Relaxed structures: HfSeS on MoS2

In the stack, the two sheets are strained by up to about 3% to share a cell.

The stack (Hf3Mo4S11Se3), relaxed in r2SCAN+rVV10:
21
Lattice="6.3691 0 0 -3.1846 5.5158 0 0 0 23.4773" pbc="T T F"
S 0 1.839 7.003
S 3.185 1.839 7.003
S -1.592 4.597 7.002
S 1.592 4.596 7.002
Mo 0 0 8.556
Mo 3.185 0 8.556
Mo -1.593 2.758 8.556
Mo 1.592 2.757 8.556
S -0.002 1.839 10.111
S 3.185 1.839 10.112
S -1.591 4.6 10.105
S 1.593 4.593 10.108
S 4.556 0.172 13.48
S 1.372 2.009 13.479
S -1.814 3.845 13.483
Hf 0.31 0.17 14.87
Hf 3.495 2.009 14.87
Hf 0.31 3.847 14.87
Se 2.433 0.17 16.481
Se -0.751 2.008 16.481
Se 2.433 3.847 16.481
